Relaxed structures: amorphous Sn41Zn34In25 oxide

A learned potential made each cell by melting and quenching, and DFT then relaxed it at 0 K.

A cell of the glass, with its volume free (In10O60Sn16Zn13), relaxed in r2SCAN+rVV10:
99
Lattice="10.6534 0 0 0 10.6534 0 0 0 10.6534" pbc="T T T"
O 2.639 9.125 0.088
Zn 4.707 4.144 0.315
Sn 1.81 0.744 0.435
O 1.444 2.797 0.72
In 7.44 2.983 0.705
O 10.59 7.734 0.662
O 8.359 1.037 0.8
O 6.368 5.07 0.815
O 9.29 3.923 0.939
Sn 9.751 5.908 0.891
O 3.765 0.812 0.96
O 2.802 5.882 1.078
Zn 1.899 7.63 1.063
In 7.25 9.809 1.062
Zn 4.425 9.295 1.204
O 6.151 7.918 1.312
O 0.831 10.388 1.876
Sn 2.1 4.2 1.965
O 4.022 3.642 2.158
Zn 9.678 0.627 2.258
O 6.538 2.563 2.493
O 8.675 6.621 2.487
Zn 9.827 8.292 2.514
O 0.484 5.284 2.642
In 6.593 6.246 2.598
O 5.861 10.474 2.602
In 4.623 1.568 2.673
Zn 9.93 3.643 2.764
O 8.549 9.679 2.835
O 1.097 7.934 2.864
O 3.672 8.83 2.992
O 0.039 1.988 3.117
Sn 1.899 9.692 3.558
O 2.802 0.831 3.713
O 2.178 3.611 4.008
O 8.663 4.008 4.077
O 5.931 4.881 4.115
O 3.289 6.163 4.146
O 6.313 7.823 4.082
Sn 6.936 9.936 4.181
Sn 6.941 3.024 4.384
Sn 1.219 6.615 4.376
Sn 4.042 4.289 4.505
O 7.663 1.093 4.639
Sn 1.261 1.858 4.695
O 4.953 2.409 4.727
Sn 4.299 7.975 4.745
O 10.18 7.843 4.921
O 0.527 10.47 4.916
Zn 8.227 7.4 4.988
O 2.265 8.324 5.223
O 5.237 9.953 5.453
O 0.593 5.319 5.715
O 10.368 2.429 5.914
Sn 9.464 4.247 5.943
O 8.162 5.817 5.936
O 7.837 9.179 5.885
Zn 4.286 0.952 6.092
Zn 8.732 1.226 6.209
O 2.472 1.627 6.299
O 7.672 3.065 6.363
Sn 10.634 9.12 6.444
O 3.925 4.514 6.488
O 4.906 7.486 6.594
Sn 6.26 9.329 7.304
O 9.762 0.137 7.437
O 4.81 2.018 7.743
Zn 0.641 5.906 7.659
O 1.456 9.607 7.702
Zn 3.129 3.172 7.787
Sn 4.453 5.904 7.838
O 10.082 7.624 7.76
In 1.136 1.068 7.864
O 9.708 4.728 7.908
In 8.214 6.258 7.931
O 4.47 9.981 7.996
O 7.086 0.442 8.102
O 2.371 6.614 8.093
O 1.266 3.145 8.225
In 6.595 3.058 8.16
O 6.342 5.171 8.346
O 7.05 7.927 8.404
In 3.007 8.631 8.708
O 8.45 2.603 9.235
Sn 8.766 0.574 9.346
O 2.732 0.945 9.301
O 3.8 4.445 9.256
O 4.471 7.177 9.414
Sn 4.74 0.832 9.48
Zn 9.796 8.101 9.594
In 10.497 3.369 9.687
O 0.085 1.049 9.842
Zn 2.357 5.594 9.849
O 8.482 6.463 10.065
O 5.751 2.516 10.171
O 0.483 5.302 10.181
In 6.374 6.89 10.186
O 8.639 9.451 10.163
O 5.646 10.001 10.406

A cell of the glass, with its volume free (In10O61Sn16Zn14), relaxed in r2SCAN+rVV10:
101
Lattice="10.8264 0 0 0 10.8264 0 0 0 10.8264" pbc="T T T"
Zn 7.747 8.564 0.076
O 1.006 7.09 0.222
O 2.706 1.385 0.308
In 5.928 2.792 0.287
O 4.158 3.82 0.443
Zn 2.211 3.257 0.515
Sn 9.907 6.564 0.577
O 9.559 4.615 0.735
O 8.018 2.455 0.753
Zn 7.554 0.549 1.092
O 4.097 6.507 1.112
O 6.417 8.348 1.529
In 4.322 8.676 1.51
O 0.799 9.84 1.529
O 5.73 1.085 1.605
O 0.68 2.735 1.58
Zn 1.386 0.949 1.677
O 6.402 4.578 1.68
Zn 1.996 6.483 1.689
Zn 6.957 6.453 1.792
O 8.939 7.7 1.97
Sn 4.413 4.712 2.246
Zn 9.87 9.487 2.2
Zn 8.126 3.648 2.479
O 2.406 4.833 2.533
O 3.303 10.463 2.471
O 8.381 10.536 2.546
O 10.816 6.015 2.606
O 2.598 7.884 2.899
Sn 0.524 4.114 2.966
Sn 4.628 0.933 3.249
O 4.045 2.867 3.156
In 6.989 9.321 3.446
Sn 1.682 9.638 3.538
O 1.014 0.68 3.626
O 5.009 8.79 3.622
O 9.648 3.341 3.701
O 7.63 5.914 3.782
O 6.703 3.132 3.901
O 4.855 5.721 4
In 9.435 6.973 3.972
O 10.63 8.858 4.043
O 6.205 0.301 4.501
Sn 3.814 7.496 4.527
O 1.318 3.494 4.76
In 10.808 1.848 5.013
Sn 6.455 4.855 5.049
O 3.714 0.926 5.106
In 3.223 2.973 5.078
O 8.095 8.514 5.061
O 8.955 0.87 5.242
Sn 7.322 1.89 5.3
O 2.4 8.873 5.281
O 10.301 5.952 5.591
O 2.79 6.075 5.697
In 9.694 9.785 5.79
O 4.96 3.551 6.021
O 7.938 3.796 6.105
O 4.903 7.894 6.189
Zn 4.978 10.781 6.315
O 0.489 0.246 6.43
Zn 6.863 8.087 6.555
Sn 1.105 6.733 6.65
O 10.667 2.803 6.94
Sn 9.657 4.493 6.904
O 6.124 5.711 6.882
O 6.321 1.506 7.034
O 0.06 8.383 7.07
In 1.89 9.703 7.158
Sn 4.176 6.411 7.363
O 6.243 9.663 7.657
O 0.507 5.283 7.835
O 8.084 7.206 7.797
O 3.777 10.296 7.83
O 9.002 10.269 7.802
O 2.521 7.554 7.929
Sn 4.986 3.014 7.989
Zn 10.401 1.071 8.127
O 3.079 2.156 8.109
O 3.681 4.686 8.229
Zn 9.391 8.436 8.433
Sn 7.284 0.329 8.543
In 1.596 3.648 8.549
O 8.839 4.676 8.759
O 8.531 1.835 8.869
Sn 7.084 5.838 8.869
Zn 4.866 8.888 8.904
O 5.205 6.918 9.099
O 1.365 10.513 9.098
O 6.222 4.021 9.261
O 5.315 1.458 9.432
Sn 3.319 0.545 9.511
O 0.203 2.393 9.577
Sn 9.308 3.186 10.164
Zn 3.68 5.537 10.215
O 1.879 4.769 10.258
O 9.776 8.418 10.302
O 7.273 10.3 10.33
In 1.108 9.021 10.447
O 3.694 9.427 10.433
O 7.788 6.573 10.647

A cell of the glass, with its volume free (In10O60Sn16Zn13), relaxed in r2SCAN+rVV10:
99
Lattice="10.7771 0 0 0 10.7771 0 0 0 10.7771" pbc="T T T"
Sn 9.908 3.721 0.317
Sn 9.319 6.863 0.293
O 2.397 8.874 0.401
O 2.12 0.878 0.537
O 5.915 1.771 0.511
Sn 4.768 4.747 0.52
In 2.22 6.73 0.465
O 7.544 10.396 0.667
Sn 2.242 2.946 0.909
O 5.543 8.585 1.091
O 9.418 1.967 1.187
O 8.719 5.059 1.228
Sn 5.566 10.643 1.221
O 2.838 4.905 1.298
O 0.306 6.731 1.266
O 10.663 10.031 1.397
O 8.681 7.82 1.963
Zn 8.837 9.844 1.957
Sn 1.802 10.023 1.964
O 0.673 3.294 2.207
Zn 6.789 7.793 2.197
O 5.745 4.787 2.354
O 3.677 2.733 2.517
O 3.757 10.422 2.53
Zn 7.689 4.515 2.741
Zn 10.688 7.511 3.011
O 6.128 0.138 3.13
Sn 10.174 1.795 3.082
O 1.164 0.669 3.391
O 1.68 8.623 3.418
O 8.243 2.797 3.51
O 8.928 0.202 3.69
O 3.096 5.494 3.797
In 3.262 1.206 3.861
Sn 4.513 4.087 3.895
In 1.309 4.333 4.011
O 6.705 8.011 4.074
Zn 5.291 9.49 4.212
Sn 7.215 1.289 4.36
O 8.317 5.319 4.442
O 0.581 6.207 4.389
O 10.032 8.475 4.628
O 10.57 3.021 4.686
O 5.703 2.615 4.811
In 2.53 7.195 4.847
O 2.763 3.055 5.019
Zn 0.686 9.827 4.965
In 8.221 9.166 5.139
Zn 6.832 6.29 5.154
O 5.199 5.273 5.441
O 4.359 8.372 5.488
Sn 8.922 3.815 5.637
O 6.613 10.516 5.585
O 3.653 0.596 5.79
Zn 10.075 6.711 5.77
O 8.388 1.916 6.114
O 0.899 0.571 6.195
O 1.759 8.637 6.211
O 7.707 7.483 6.506
Zn 3.411 9.699 6.647
Sn 2.41 1.947 6.772
Zn 6.076 2.857 6.783
O 10.001 4.993 6.786
O 2.332 5.881 6.754
Zn 5.734 8.01 6.82
O 7.34 4.362 7.066
O 8.831 9.968 7.103
Sn 4.145 5.26 7.185
In 10.081 1.032 7.391
Zn 7.017 0.013 7.504
O 4.168 3.291 7.46
O 10.291 7.526 7.541
O 0.822 2.822 7.595
O 5.269 6.582 8.043
Sn 1.375 8.03 8.077
O 6.501 1.625 8.283
In 0.641 4.774 8.33
Sn 8.514 8.256 8.253
O 3.133 1.039 8.443
O 6.541 9.06 8.37
O 3.372 8.796 8.451
O 0.952 9.852 8.899
Sn 7.706 4.882 8.962
O 9.428 0.728 9.282
O 1.579 6.447 9.26
In 4.836 1.939 9.412
O 9.752 5.404 9.636
O 7.585 6.81 9.623
O 8.573 3.209 9.658
Sn 2.711 10.349 9.748
O 6.03 4.272 9.838
In 5.244 8.132 9.778
O 9.494 8.524 9.97
O 4.679 10.456 10.164
O 0.905 3.601 10.279
Zn 10.374 10.233 10.304
In 7.829 1.414 10.412
O 3.676 3.297 10.352
O 4.261 6.554 10.662

A cell of the glass, with its volume free (In10O63Sn17Zn14), relaxed in r2SCAN+rVV10:
104
Lattice="10.8628 0 0 0 10.8628 0 0 0 10.8628" pbc="T T T"
O 10.044 1.881 0.069
Zn 6.616 7.101 0.083
Sn 3.413 1.191 0.359
O 4.633 2.802 0.43
Zn 2.237 6.47 0.576
O 2.541 10.171 0.647
O 9.268 4.441 0.722
O 9.836 9.532 0.71
O 5.219 0.214 0.779
O 7.598 2.05 0.784
O 6.273 5.204 0.895
Sn 8.829 0.408 1.069
O 1.428 3.988 1.181
O 0.483 7.042 1.194
Zn 0.766 9.043 1.204
In 4.468 9.081 1.302
Zn 5.914 2.137 1.684
O 3.554 7.233 1.806
O 6.188 7.958 1.792
In 10.496 3.007 1.942
Zn 7.895 5.038 2.141
O 8.674 6.917 2.054
O 2.986 1.661 2.307
Zn 5.146 5.97 2.396
O 7.564 10.468 2.453
O 9.884 1.007 2.703
Sn 2.594 3.727 2.818
Zn 10.498 7.237 2.894
Sn 7.79 8.546 2.88
O 1.423 8.925 3.017
Zn 2.346 10.778 2.998
O 4.48 4.15 3.11
O 8.876 3.577 3.215
O 4.094 9.821 3.295
O 6.135 1.914 3.556
O 0.948 3.046 3.689
Sn 2.899 7.6 3.699
O 2.099 5.656 3.756
O 6.97 5.366 4.042
O 9.506 8.808 4.025
In 8.31 1.628 4.131
O 4.733 6.907 4.098
Zn 10.483 10.467 4.428
In 5.152 0.3 4.481
O 10.169 6.332 4.547
O 1.509 0.373 4.677
In 5.704 3.633 4.794
O 7.011 8.394 4.789
In 8.857 4.716 5.018
O 7.1 0.202 5.338
Zn 0.976 5.472 5.274
O 9.931 1.237 5.467
Sn 6.13 6.672 5.464
O 2.519 8.09 5.52
Sn 0.844 2.207 5.567
O 7.677 3.112 5.653
O 2.719 3.05 5.96
O 10.69 3.993 5.961
Sn 9.778 7.785 5.976
O 0.101 9.366 6.147
Sn 2.051 9.899 6.201
O 3.908 10.843 6.158
O 5.34 5.052 6.311
O 5.285 2.227 6.436
O 8.128 6.389 6.43
Sn 6.996 9.53 6.563
Zn 3.551 4.6 6.91
O 0.236 6.477 6.952
O 5.723 8.047 7.033
O 1.626 0.95 7.26
Sn 3.603 1.675 7.402
In 7.175 2.096 7.383
O 8.669 8.903 7.444
O 3.053 6.216 7.719
Zn 10.442 4.657 7.825
O 6.537 0.079 7.919
O 2.459 9.002 7.952
O 0.803 3.308 8.398
Zn 7.634 6.224 8.364
Sn 1.45 7.143 8.437
O 8.956 2.06 8.477
O 3.706 3.435 8.613
In 4.363 7.585 8.621
In 0.115 1.446 8.918
O 8.958 4.919 9.019
O 4.112 0.64 9.198
O 6.653 3.215 9.226
O 5.826 6.088 9.209
O 0.096 10.33 9.213
O 10.653 7.765 9.328
Sn 9.312 9.194 9.504
O 0.902 5.546 9.687
Zn 1.94 9.717 9.674
Sn 5.91 10.665 9.774
Sn 2.017 3.878 9.919
O 8.196 7.483 9.919
O 2.633 7.785 10.025
Sn 8.507 3.17 10.139
Sn 5.208 4.336 10.101
O 5.324 8.785 10.088
O 7.885 10.511 10.2
O 1.862 1.887 10.266
O 3.444 5.116 10.656
In 9.908 6.251 10.693

A cell of the glass, with its volume free (In10O60Sn16Zn13), relaxed in r2SCAN+rVV10:
99
Lattice="10.8242 0 0 0 10.8242 0 0 0 10.8242" pbc="T T T"
O 2.586 7.785 0.068
O 0.264 9.116 0.146
Zn 5.188 9.853 0.059
O 7.459 2.444 0.236
Sn 9.211 9.759 0.313
In 5.9 3.805 0.381
O 1.977 2.8 0.617
Sn 8.936 3.842 0.723
Zn 7.135 6.632 0.918
Zn 10.271 6.944 0.892
O 3.373 10.778 0.96
O 2.336 5.395 1.241
Sn 3.882 6.717 1.241
O 8.617 7.987 1.205
O 4.519 2.582 1.334
O 10.45 5.014 1.395
O 5.649 7.627 1.566
In 1.868 9.242 1.557
O 6.046 10.509 1.737
Zn 7.422 1.134 1.784
O 7.325 4.627 1.943
O 8.959 10.548 2.141
Sn 2.978 3.707 2.203
O 9.17 2.535 2.371
O 0.992 0.022 2.615
In 4.592 0.922 2.601
O 0.247 7.726 2.556
O 3.225 8.113 2.72
O 4.404 5.185 2.768
Zn 9.255 8.459 3.048
Zn 5.201 8.843 3.048
Sn 10.204 1.012 3.172
In 0.382 5.761 3.315
O 6.729 2.017 3.558
O 3.366 2.283 3.644
Sn 7.761 3.828 3.742
O 1.724 4.241 3.684
O 3.857 10.35 3.984
O 9.388 4.89 4.072
Zn 1.874 0.167 4.37
O 0.604 1.88 4.57
O 5.567 7.625 4.601
Sn 4.653 5.776 4.679
O 8.672 7.865 4.693
Zn 2.425 8.385 4.695
O 9.134 0.612 4.817
O 6.446 10.242 4.83
O 6.426 4.868 4.923
O 2.909 6.607 5.063
Sn 2.3 2.959 5.238
O 0.425 6.419 5.346
O 0.919 9.535 5.333
Sn 7.309 1.188 5.429
O 8.264 3.049 5.678
Zn 10.182 4.822 5.814
Sn 7.049 8.439 5.758
Sn 4.577 10.671 5.848
Zn 10.067 2.108 5.985
O 3.653 4.339 5.99
O 2.729 1.078 6.073
In 10.379 8.148 6.201
O 5.455 1.592 6.269
O 3.262 9.28 6.408
O 0.978 3.913 6.451
In 7.333 4.966 6.812
Sn 2.097 5.726 6.762
O 8.61 9.205 6.842
O 6.849 6.99 7.196
O 5.723 9.453 7.166
O 9.238 5.52 7.285
In 1.568 10.682 7.434
O 7.675 1.026 7.515
O 10.525 1.109 7.508
O 4.01 6.573 7.53
O 1.215 7.318 7.551
Sn 4.168 8.48 8.082
O 6.256 3.984 8.201
O 10.794 9.39 8.208
Sn 9.096 10.597 8.201
In 5.931 1.877 8.397
O 2.293 4.886 8.7
In 4.39 4.903 8.731
Zn 6.988 8.041 8.772
O 2.62 9.457 8.902
O 1.86 1.272 9.076
Zn 9.43 5.483 9.109
Zn 0.083 1.895 9.367
Sn 1.163 8.127 9.389
O 4.889 0.451 9.521
O 4.454 2.984 9.603
O 8.089 9.347 9.555
O 5.31 8.296 9.714
O 10.195 3.613 9.907
O 0.074 6.494 9.945
O 9.546 0.61 10.063
Sn 3.298 1.499 10.413
In 1.209 4.632 10.467
O 8.045 5.414 10.462
O 4.937 5.549 10.701

A cell of the glass, with its volume free (In10O61Sn16Zn14), relaxed in r2SCAN+rVV10:
101
Lattice="10.793 0 0 0 10.793 0 0 0 10.793" pbc="T T T"
O 2.408 0.956 0.055
O 3.157 5.574 0.075
In 4 7.493 0.192
O 4.572 9.58 0.436
In 1.396 4.536 0.603
Zn 9.754 6.458 0.641
Sn 9.513 10.238 0.683
O 0.23 2.663 1.126
Zn 7.141 1.509 1.249
O 7.973 5.94 1.326
Zn 7.269 7.8 1.256
O 9.773 8.362 1.448
O 8.367 3.068 1.508
O 2.873 3.267 1.521
O 5.864 4.064 1.656
O 0.655 6.241 1.684
Sn 1.008 8.429 1.733
O 0.534 10.51 1.695
Sn 1.752 1.379 1.891
O 4.517 6.751 2.111
Zn 4.095 4.861 2.194
O 8.672 0.411 2.294
Sn 4.644 10.017 2.412
O 2.747 9.148 2.469
O 6.083 0.648 2.692
O 3.54 0.927 2.728
O 6.634 8.872 2.676
Zn 9.894 2.605 2.85
Sn 7.565 4.533 2.761
O 9.523 4.518 3.464
Zn 0.032 6.192 3.584
O 0.848 1.948 3.69
In 5.015 2.19 3.748
Zn 5.444 7.339 3.701
O 0.84 7.984 3.766
Sn 7.763 10.183 3.778
O 6.854 5.981 3.932
O 6.988 3.039 4.007
O 4.138 4.178 4.088
O 4.566 9.021 4.181
Sn 2.563 8.789 4.469
O 9.759 10.091 4.553
O 1.156 5.045 4.881
O 7.109 0.591 5.218
In 2.481 3.443 5.213
Sn 0.261 0.79 5.305
O 9.495 6.749 5.275
O 7.65 8.654 5.333
O 2.008 10.496 5.334
O 3.849 1.881 5.429
O 9.572 2.262 5.354
In 10.104 4.354 5.526
Sn 7.504 6.539 5.724
Sn 7.575 2.495 5.867
Zn 4.888 4.89 5.865
O 5.497 6.743 6.017
O 2.828 7.561 5.967
Sn 9.663 8.74 6.106
O 8.274 4.483 6.448
Zn 1.42 6.334 6.5
O 4.756 10.159 6.47
O 1.463 2.044 6.556
O 5.904 3.375 6.607
Zn 6.685 10.244 6.81
Sn 3.261 0.611 6.885
O 3.093 4.826 6.913
O 10.605 10.545 6.961
O 0.251 7.803 7.213
In 4.373 8.27 7.235
O 0.097 4.916 7.479
O 7.535 1.366 7.643
O 7.689 6.589 7.731
O 8.443 9.377 7.721
Zn 0.947 3.1 8.106
O 2.641 9.909 8.21
O 4.08 1.649 8.414
Zn 0.836 9.186 8.402
In 9.312 0.48 8.465
In 6.029 2.514 8.511
Sn 9.191 5.341 8.488
O 5.955 9.199 8.55
O 10.102 2.413 8.735
O 3.823 7.064 8.807
Sn 3.398 5.139 8.871
Sn 7.575 8.118 9.102
O 2.16 3.646 9.469
O 7.888 4.025 9.474
O 5.016 4.099 9.516
O 9.193 7.016 9.653
O 10.497 10.055 9.728
Zn 5.953 10.407 10.106
Zn 2.683 10.046 10.158
O 10.315 4.763 10.304
In 3.787 2.395 10.448
O 6.21 7.093 10.408
O 8.625 1.081 10.517
O 5.825 1.527 10.502
Sn 9.451 2.937 10.558
In 6.492 5.064 10.72
O 7.691 9.385 10.743
O 1.973 8.332 10.751
